Relaxed surfaces of SnGe2Li3 (I41/a)

Miller indices refer to the conventional cell with roughly a = 10.1 Å, c = 18.0 Å. A slab's termination, or an adsorbate's site, needn't be the most stable one. Unless it was free, the lattice is the bulk crystal's, which may come from another functional.

A (100) slab (48 Ge, 72 Li and 24 Sn atoms), relaxed in r2SCAN+rVV10:
144
Lattice="10.1295 0 0 0 17.6215 0 0 0 28.0407" pbc="T T F"
Li 7.084 1.917 7.225
Li 2.019 15.704 7.225
Li 4.112 6.372 7.285
Li 9.176 11.249 7.285
Li 4.236 0.482 7.411
Sn 4.689 3.454 7.416
Sn 9.754 14.167 7.416
Li 9.301 17.14 7.411
Li 1.817 4.001 7.532
Li 9.156 5.463 7.482
Ge 9.713 8.239 7.546
Ge 4.648 9.383 7.546
Li 4.091 12.158 7.482
Li 6.882 13.621 7.532
Ge 9.617 2.514 7.602
Li 6.958 7.883 7.639
Li 1.893 9.738 7.639
Ge 4.552 15.107 7.602
Sn 1.518 0.861 8.288
Ge 1.451 6.715 8.304
Ge 6.516 10.907 8.304
Sn 6.583 16.76 8.288
Ge 6.581 5.091 8.537
Ge 1.516 12.531 8.537
Ge 3.649 2.107 9.594
Ge 8.588 3.755 9.567
Sn 3.585 7.977 9.639
Sn 8.65 9.644 9.639
Ge 3.523 13.866 9.567
Ge 8.714 15.515 9.594
Li 8.43 1.045 9.936
Li 3.523 4.81 9.9
Li 8.588 12.811 9.9
Li 3.366 16.576 9.936
Li 8.381 6.818 10.029
Li 3.316 10.803 10.029
Ge 5.564 0.681 10.4
Sn 0.603 5.162 10.427
Sn 5.668 12.459 10.427
Ge 0.499 16.941 10.4
Ge 5.699 6.512 10.472
Ge 0.634 11.11 10.472
Li 0.993 8.339 10.606
Li 6.058 9.282 10.606
Li 1.186 2.393 10.696
Li 6.202 3.348 10.681
Li 1.137 14.274 10.681
Li 6.25 15.228 10.696
Li 3.797 2.449 12.186
Li 8.861 15.173 12.186
Li 8.987 3.388 12.313
Li 3.922 14.234 12.313
Ge 9.677 0.685 12.36
Ge 4.613 16.936 12.36
Li 4.026 8.342 12.451
Li 9.091 9.279 12.451
Sn 4.559 5.174 12.616
Ge 9.606 6.539 12.554
Ge 4.541 11.083 12.554
Sn 9.624 12.448 12.616
Li 6.853 1.049 12.724
Li 1.788 16.573 12.724
Li 6.973 6.853 12.763
Li 1.908 10.769 12.763
Li 1.69 4.835 12.951
Li 6.755 12.786 12.951
Ge 1.415 2.102 13.37
Ge 6.479 15.52 13.37
Ge 6.616 3.665 13.563
Sn 1.465 8.076 13.565
Sn 6.53 9.545 13.565
Ge 1.551 13.957 13.563
Sn 3.599 0.734 14.476
Ge 8.578 5.146 14.478
Ge 3.513 12.476 14.478
Sn 8.664 16.887 14.476
Ge 3.65 6.709 14.671
Ge 8.715 10.912 14.671
Li 3.374 3.975 15.089
Li 8.439 13.646 15.089
Li 8.221 1.958 15.278
Li 8.341 7.762 15.317
Li 3.277 9.86 15.317
Li 3.156 15.663 15.278
Sn 0.506 3.637 15.424
Sn 5.571 13.985 15.424
Ge 5.588 2.272 15.486
Ge 0.524 15.349 15.486
Li 1.038 0.469 15.589
Li 6.103 17.153 15.589
Li 6.207 5.423 15.727
Ge 5.517 8.125 15.68
Ge 0.452 9.496 15.68
Li 1.143 12.199 15.727
Li 1.268 6.362 15.855
Li 6.333 11.26 15.855
Li 3.879 6.418 17.345
Li 8.944 11.204 17.345
Li 4.071 0.472 17.435
Li 8.992 5.463 17.36
Li 3.927 12.158 17.36
Li 9.136 17.15 17.435
Ge 9.495 2.299 17.569
Sn 4.462 3.648 17.614
Ge 9.631 8.13 17.641
Ge 4.566 9.492 17.641
Sn 9.526 13.973 17.614
Ge 4.43 15.322 17.569
Li 6.814 1.992 18.011
Li 1.749 15.629 18.011
Li 1.542 4.001 18.14
Li 6.764 7.765 18.105
Li 1.699 9.856 18.105
Li 6.606 13.621 18.14
Sn 1.48 0.833 18.402
Ge 1.416 6.704 18.446
Ge 6.481 10.918 18.446
Sn 6.544 16.788 18.402
Ge 6.607 5.056 18.474
Ge 1.542 12.566 18.474
Ge 8.613 3.72 19.504
Ge 3.548 13.901 19.504
Ge 3.613 2.096 19.737
Ge 8.678 15.526 19.737
Sn 3.546 7.95 19.753
Sn 8.611 9.672 19.753
Li 8.236 0.927 20.402
Ge 5.578 6.296 20.439
Ge 0.513 11.325 20.439
Li 3.172 16.694 20.402
Ge 5.481 0.572 20.494
Li 3.248 4.81 20.509
Li 8.312 12.812 20.509
Ge 0.416 17.05 20.494
Li 6.039 3.347 20.558
Sn 0.376 5.357 20.625
Li 0.829 8.329 20.629
Li 5.893 9.292 20.629
Sn 5.441 12.265 20.625
Li 0.974 14.274 20.558
Li 0.953 2.438 20.756
Li 8.111 6.893 20.816
Li 3.046 10.728 20.816
Li 6.018 15.183 20.756

A (110) slab (32 Ge, 48 Li and 16 Sn atoms), relaxed in r2SCAN+rVV10:
96
Lattice="11.3548 0 0 -2.3185 11.1156 0 0 0 27.8338" pbc="T T F"
Li 5.13 0.397 7.212
Li 0.381 4.129 7.285
Li 7.304 7.576 7.324
Sn 2.947 2.699 7.36
Ge 5.178 10.084 7.536
Ge 9.744 6.426 7.743
Li 3.52 8.01 7.84
Sn 7.875 1.549 7.896
Ge 3.276 5.226 8.087
Ge -1.337 8.801 8.12
Li 1.261 0.593 8.256
Li 8.03 4.546 8.428
Li 7.685 10.459 8.581
Li 5.392 3.178 8.708
Li 0.94 6.726 8.83
Sn 1.185 9.632 8.839
Ge 10.311 2.373 8.883
Ge 5.582 5.931 8.922
Ge 3.671 1.169 9.642
Ge -0.791 4.843 9.679
Sn 5.855 8.551 9.745
Li 1.618 3.428 9.908
Li 3.777 10.785 9.86
Li 8.481 7.337 9.994
Li 8.208 2.375 10.71
Li 3.52 5.948 10.735
Li -0.865 9.561 10.826
Sn 11.082 0.769 10.941
Ge 6.4 4.498 10.893
Ge 1.908 8.173 11.084
Li 5.095 2.26 11.603
Ge 2.232 1.429 11.771
Sn 8.884 5.095 11.795
Li 0.629 5.925 11.836
Ge 4.218 8.837 11.874
Li 7.422 9.63 11.924
Li 6.233 6.975 12.266
Ge 2.443 3.928 12.442
Li 1.747 10.635 12.395
Sn 7.069 0.365 12.493
Li -0.429 3.203 12.473
Ge 9.378 7.745 12.463
Ge 0.351 8.43 13.182
Ge 9.581 0.968 13.334
Sn 4.911 4.684 13.265
Li 7.717 3.065 13.504
Li 3.256 7.025 13.506
Li -1.28 10.628 13.546
Li 2.949 1.862 14.288
Li 9.871 5.714 14.33
Li 5.084 9.273 14.327
Ge 0.95 4.317 14.5
Sn 7.713 8.13 14.569
Ge 5.433 0.714 14.652
Sn 1.027 6.9 15.34
Li 10.391 2.545 15.361
Ge 5.629 3.133 15.371
Li 1.241 10.013 15.439
Ge 7.949 10.701 15.391
Li 5.74 6.369 15.567
Li 3.384 4.663 15.91
Li 7.942 0.953 15.998
Sn 8.122 4.158 16.039
Ge 3.506 7.961 15.96
Ge 1.316 0.302 16.063
Li -1.231 8.446 16.231
Ge 3.684 10.358 16.75
Sn 1.451 2.889 16.893
Ge 8.199 6.711 16.941
Li 4.077 1.673 17.008
Li -0.709 5.375 17.123
Li 6.191 9.234 17.099
Li 5.845 4.094 17.84
Li 10.588 0.496 17.925
Li 1.508 7.995 17.974
Sn 4.12 6.417 18.089
Ge 8.711 2.564 18.155
Ge -0.454 10.062 18.191
Ge 6.629 7.219 18.912
Li 7.221 0.485 19.004
Ge -0.277 3.316 18.951
Sn 2.109 10.767 18.995
Li 9.285 7.967 19.126
Li 2.626 4.236 19.253
Li 8.485 5.106 19.406
Li 1.936 1.423 19.577
Ge 4.726 2.291 19.714
Ge 6.849 9.62 19.747
Sn 0.032 5.87 19.938
Li 4.173 8.813 19.994
Ge 6.994 3.043 20.091
Ge 2.481 6.766 20.298
Li 9.65 1.563 20.549
Li 5.37 5.198 20.51
Sn -2.1 10.459 20.474
Li 0.6 8.792 20.622

A (001) slab (32 Ge, 48 Li and 16 Sn atoms), relaxed in r2SCAN+rVV10:
96
Lattice="10.1295 0 0 0 10.1295 0 0 0 32.3774" pbc="T T F"
Li 4.457 1.111 7.275
Li 5.673 3.954 7.275
Ge 7.001 1.556 7.598
Ge 3.128 3.509 7.598
Sn 2.09 1.293 8.744
Sn 8.039 3.771 8.744
Li 6.393 6.871 8.801
Li 3.737 8.323 8.801
Ge 4.139 5.459 8.927
Ge 5.991 9.735 8.927
Li 9.292 1.17 9.087
Li 0.838 3.895 9.087
Li 9.18 6.036 10.111
Li 0.95 9.158 10.111
Sn 1.933 6.448 10.222
Sn 8.197 8.746 10.222
Ge 4.001 0.428 10.461
Li 6.469 1.783 10.525
Li 3.66 3.282 10.525
Ge 6.128 4.637 10.461
Li 1.359 1.804 11.548
Li 8.771 3.26 11.548
Ge 7.036 6.639 11.75
Ge 3.093 8.555 11.75
Ge 9.052 0.621 11.857
Ge 1.077 4.444 11.857
Li 4.355 6.191 11.935
Li 5.774 9.003 11.935
Li 4.291 1.212 13.031
Li 5.839 3.852 13.031
Sn 9.074 5.614 13.23
Sn 1.055 9.58 13.23
Ge 7.127 1.528 13.277
Ge 3.003 3.537 13.277
Li 1.519 6.703 13.497
Li 8.61 8.491 13.497
Li 6.498 6.741 14.43
Li 3.632 8.453 14.43
Ge 2.046 1.534 14.67
Ge 8.083 3.53 14.67
Sn 3.967 5.603 14.766
Sn 6.162 9.592 14.766
Li 9.325 1.17 15.031
Li 0.805 3.894 15.031
Li 9.424 6.303 15.959
Li 0.705 8.891 15.959
Ge 3.968 0.613 16.079
Ge 6.161 4.452 16.079
Ge 1.919 6.501 16.299
Ge 8.21 8.693 16.299
Li 6.359 1.827 16.418
Li 3.771 3.237 16.418
Li 1.362 1.728 17.347
Li 8.767 3.337 17.347
Sn 7.059 6.5 17.611
Sn 3.07 8.695 17.611
Ge 9.132 0.486 17.707
Ge 0.998 4.579 17.707
Li 4.209 6.164 17.947
Li 5.92 9.03 17.947
Li 4.17 1.013 18.88
Li 5.959 4.052 18.88
Sn 7.048 1.477 19.148
Sn 3.082 3.588 19.148
Ge 9.125 5.535 19.101
Ge 1.005 9.659 19.101
Li 1.32 6.823 19.347
Li 8.81 8.371 19.347
Li 6.471 6.888 20.442
Li 3.659 8.307 20.442
Ge 1.911 1.455 20.521
Ge 8.218 3.61 20.521
Ge 4.107 5.626 20.627
Ge 6.023 9.568 20.627
Li 9.402 1.174 20.829
Li 0.728 3.891 20.829
Li 9.38 6.193 21.853
Ge 2.104 6.533 21.917
Ge 8.025 8.661 21.917
Li 0.749 9.001 21.853
Sn 3.916 0.6 22.156
Sn 6.214 4.465 22.156
Li 6.626 1.583 22.267
Li 3.504 3.482 22.267
Li 1.362 1.694 23.29
Li 8.767 3.37 23.29
Ge 7.203 6.671 23.45
Ge 2.927 8.523 23.45
Sn 8.891 0.442 23.633
Sn 1.239 4.623 23.633
Li 4.339 6.269 23.576
Li 5.791 8.925 23.576
Ge 9.153 5.661 24.779
Ge 0.977 9.533 24.779
Li 1.421 6.989 25.103
Li 8.708 8.205 25.103

A (101) slab (32 Ge, 48 Li and 16 Sn atoms), relaxed in r2SCAN+rVV10 with the first 52 atoms held:
96
Lattice="10.1295 0 0 -5.0647 10.1627 0 0 0 32.1375" pbc="T T F"
Li 3.336 6.694 11.729
Li 3.831 2.641 11.783
Ge -1.438 7.882 11.753
Ge 0.486 6.211 11.861
Ge 6.603 0.876 12.302
Ge 3.526 9.353 12.453
Ge -0.486 4.018 12.894
Ge 1.438 2.347 13.002
Li 6.794 3.535 13.026
Li 6.299 7.588 12.972
Li 1.184 8.427 13.355
Li -1.656 10.009 13.535
Ge 4.579 5.22 13.585
Sn 0.533 0.002 14.006
Li 1.729 5.349 14.068
Li -1.234 6.873 14.215
Sn 3.637 2.907 14.644
Ge 5.677 1.127 14.664
Li 8.314 1.534 14.664
Li 3.881 7.627 14.748
Ge 6.502 5.968 15.083
Sn -1.427 4.267 15.426
Li 1.097 2.667 15.802
Sn -0.533 9.063 15.922
Ge 1.538 7.313 16.002
Li -3.409 8.578 16.024
Li 6.162 3.387 16.216
Ge 9.518 0.036 16.563
Li 3.249 4.941 16.622
Li 6.88 0.24 16.915
Ge 0.612 5.145 16.974
Li 3.968 1.794 17.321
Li -1.656 6.765 17.513
Ge 3.526 8.031 17.535
Sn 5.598 6.28 17.615
Li -1.097 2.514 17.735
Sn 1.427 0.914 18.111
Ge -1.438 9.376 18.454
Li 1.184 7.717 18.789
Sn 6.492 2.274 18.893
Li 1.816 3.647 18.873
Ge 4.453 4.054 18.873
Li -3.831 8.47 19.322
Sn -0.533 5.179 19.531
Li 3.336 9.994 19.469
Li 6.721 5.334 20.002
Ge 0.486 10.123 19.952
Li 3.881 6.916 20.182
Li 3.336 1.645 20.511
Ge 8.692 2.833 20.535
Ge 0.486 1.163 20.643
Li -1.234 7.756 20.565
Ge 6.802 2.217 7.236
Li 1.28 3.324 7.218
Sn 4.332 3.302 7.222
Li 8.096 0.086 7.898
Ge -0.652 5.111 7.851
Ge 5.268 0.339 8.03
Li 6.805 4.976 8.1
Li -0.956 7.857 8.529
Ge -1.405 2.945 8.729
Li 4.079 6.706 8.727
Sn 0.456 1.063 8.843
Li 3.093 1.647 9.087
Sn 1.423 5.993 9.29
Ge 3.583 4.231 9.722
Li 6.189 2.499 9.96
Sn -3.579 7.326 9.979
Li 1.781 8.711 10.07
Ge 4.435 9.085 10.083
Li 1.109 3.405 10.551
Li -1.637 5.062 10.605
Sn 4.562 0.056 10.745
Ge 5.55 4.997 11.139
Li 1.629 0.202 11.238
Li 9.036 1.715 11.407
Ge 1.562 6.109 20.932
Ge 3.519 4.351 21.225
Ge -3.603 7.41 21.658
Ge 4.593 9.053 21.652
Li 6.317 2.53 21.769
Li 0.987 3.677 21.891
Li 1.659 8.624 21.96
Ge 4.607 0.174 22.346
Li -1.809 4.85 22.531
Li -3.179 10.111 22.602
Li 8.873 1.502 22.764
Sn 5.502 5.194 22.898
Ge 0.465 6.084 23.255
Li 3.021 6.36 23.541
Sn -1.487 7.943 23.48
Li 4.424 2.557 23.692
Ge 6.474 0.772 23.983
Sn 3.525 9.312 24.188
Li 5.806 7.685 24.284
Li 0.907 8.371 24.802
